Relaxed structures: Fm-3m NaBr(100) on C2/c Ba2ZnO3(001)

4 cells of NaBr(100) on 2 of Ba2ZnO3(001), with [001] along [100]; the film is strained by −1.5% and −3.8% in the plane and +1.2% along its normal. The learned potential PET-MAD placed the film on the substrate, for up to three pairs of terminations. DFT then relaxed up to 6 Å on each side of the interface, with the rest of the substrate held and the rest of the film rigid, and the same atoms of each slab alone.

The interface (24 Ba, 28 Br, 28 Na, 36 O and 12 Zn atoms), relaxed in r2SCAN+rVV10:
128
Lattice="5.8028 0 0 0 11.3282 0 0 0 51.2" pbc="T T F"
O 0.705 4.355 6.669
O 3.606 10.02 6.669
Ba 3.178 4.28 6.984
Ba 0.277 9.944 6.984
O 2.915 1.947 7.833
O 0.014 7.611 7.833
Zn 3.253 0.021 8.002
Ba 0.329 2.322 8.044
Zn 0.351 5.685 8.002
Ba 3.23 7.986 8.044
O 2.006 5.615 9.128
O 4.907 11.279 9.128
O 4.865 4.572 9.162
O 1.963 10.236 9.162
Zn 3.605 5.649 10.246
Zn 0.703 11.313 10.246
Ba 3.586 2.306 10.431
Ba 0.684 7.97 10.431
O 0.955 1.919 10.644
O 3.857 7.583 10.644
Ba 0.692 4.479 11.354
Ba 3.593 10.143 11.354
O 3.439 4.546 11.888
O 0.537 10.21 11.888
O 3.748 1.118 12.75
O 0.846 6.782 12.75
Ba 0.7 1.177 13.263
Ba 3.602 6.841 13.263
O 0.402 3.725 13.985
O 3.303 9.389 13.985
Ba 3.605 3.339 14.233
Ba 0.704 9.003 14.233
Zn 0.693 5.641 14.366
Zn 3.594 11.305 14.366
O 2.332 1.077 15.453
O 2.332 5.631 15.453
O 5.234 6.741 15.453
O 5.234 11.295 15.453
Zn 3.972 5.641 16.54
Zn 1.07 11.305 16.54
Ba 1.06 3.339 16.672
Ba 3.961 9.003 16.672
O 4.263 3.725 16.92
O 1.361 9.389 16.92
Ba 3.964 1.177 17.643
Ba 1.063 6.841 17.643
O 0.917 1.118 18.155
O 3.818 6.782 18.155
O 1.226 4.546 19.017
O 4.127 10.21 19.017
Ba 3.946 4.472 19.534
Ba 1.089 10.159 19.552
O 3.726 1.919 20.276
O 0.787 7.613 20.252
Ba 1.035 2.302 20.471
Ba 4.004 7.97 20.485
Zn 1.041 5.687 20.631
Zn 3.977 11.324 20.664
O 5.574 4.567 21.681
O 2.664 5.744 21.722
O 2.708 10.231 21.748
O 5.589 11.248 21.79
Zn 4.299 5.66 22.812
Zn 1.459 0.071 22.914
Ba 1.467 8.05 22.907
O 1.722 1.997 22.974
Ba 4.285 2.298 22.956
O 4.748 7.54 23.183
Ba 1.399 4.345 23.803
Ba 4.41 9.984 23.871
O 4.067 4.462 24.314
O 1.21 10.22 24.419
Na 4.784 6.512 25.481
Br 1.998 6.697 26.001
Br 3.483 0.946 26.103
Na 0.59 0.576 26.17
Na 3.524 3.779 26.534
Na 2.07 9.42 26.562
Br 0.536 3.366 26.731
Br 5.026 9.009 26.872
Br 0.059 0.663 29.46
Br 3.029 3.568 29.516
Na 2.98 0.739 29.552
Na 0.123 3.512 29.608
Br 5.688 6.326 29.58
Na 2.77 6.41 29.586
Br 2.637 9.24 29.576
Na 5.555 9.15 29.674
Br 2.852 0.701 32.548
Na 5.754 0.701 32.548
Na 2.852 3.533 32.548
Br 5.754 3.533 32.548
Br 2.852 6.365 32.548
Na 5.754 6.365 32.548
Na 2.852 9.197 32.548
Br 5.754 9.197 32.548
Na 2.852 0.701 35.529
Br 5.754 0.701 35.529
Br 2.852 3.533 35.529
Na 5.754 3.533 35.529
Na 2.852 6.365 35.529
Br 5.754 6.365 35.529
Br 2.852 9.197 35.529
Na 5.754 9.197 35.529
Br 2.852 0.701 38.509
Na 5.754 0.701 38.509
Na 2.852 3.533 38.509
Br 5.754 3.533 38.509
Br 2.852 6.365 38.509
Na 5.754 6.365 38.509
Na 2.852 9.197 38.509
Br 5.754 9.197 38.509
Na 2.862 0.706 41.509
Br 5.758 0.703 41.469
Br 2.857 3.535 41.469
Na 5.764 3.538 41.509
Na 2.862 6.37 41.509
Br 5.758 6.367 41.469
Br 2.857 9.199 41.469
Na 5.764 9.202 41.509
Na 5.76 0.703 44.392
Na 2.858 3.535 44.392
Na 5.76 6.367 44.392
Na 2.858 9.199 44.392
Br 2.858 0.701 44.541
Br 5.76 3.534 44.541
Br 2.858 6.365 44.541
Br 5.76 9.198 44.541

The strained slab of Fm-3m NaBr(100) alone (28 Br and 28 Na atoms), relaxed in r2SCAN+rVV10:
56
Lattice="5.8028 0 0 0 11.3282 0 0 0 32" pbc="T T F"
Br 2.865 0.695 6.993
Br 5.762 3.532 6.993
Br 2.866 6.363 6.989
Br 5.765 9.197 6.992
Na 5.768 0.703 7.139
Na 2.859 3.531 7.144
Na 5.77 6.369 7.141
Na 2.863 9.197 7.146
Na 2.856 0.694 10.005
Na 5.754 3.525 10.009
Na 2.869 6.359 10.013
Na 5.756 9.196 10.009
Br 5.759 0.696 10.057
Br 2.854 3.526 10.058
Br 5.768 6.356 10.057
Br 2.857 9.191 10.061
Br 2.855 0.693 13.019
Na 5.757 0.693 13.019
Na 2.855 3.525 13.019
Br 5.757 3.525 13.019
Br 2.855 6.357 13.019
Na 5.757 6.357 13.019
Na 2.855 9.189 13.019
Br 5.757 9.189 13.019
Na 2.855 0.693 15.999
Br 5.757 0.693 15.999
Br 2.855 3.525 15.999
Na 5.757 3.525 15.999
Na 2.855 6.357 15.999
Br 5.757 6.357 15.999
Br 2.855 9.189 15.999
Na 5.757 9.189 15.999
Br 2.855 0.693 18.979
Na 5.757 0.693 18.979
Na 2.855 3.525 18.979
Br 5.757 3.525 18.979
Br 2.855 6.357 18.979
Na 5.757 6.357 18.979
Na 2.855 9.189 18.979
Br 5.757 9.189 18.979
Br 5.761 0.695 21.939
Br 2.86 3.527 21.939
Br 5.761 6.359 21.939
Br 2.86 9.191 21.939
Na 2.866 0.697 21.979
Na 5.767 3.53 21.979
Na 2.866 6.362 21.979
Na 5.767 9.194 21.979
Na 5.763 0.694 24.863
Na 2.861 3.526 24.863
Na 5.763 6.359 24.863
Na 2.861 9.191 24.863
Br 2.861 0.693 25.011
Br 5.763 3.525 25.011
Br 2.861 6.357 25.011
Br 5.763 9.189 25.011
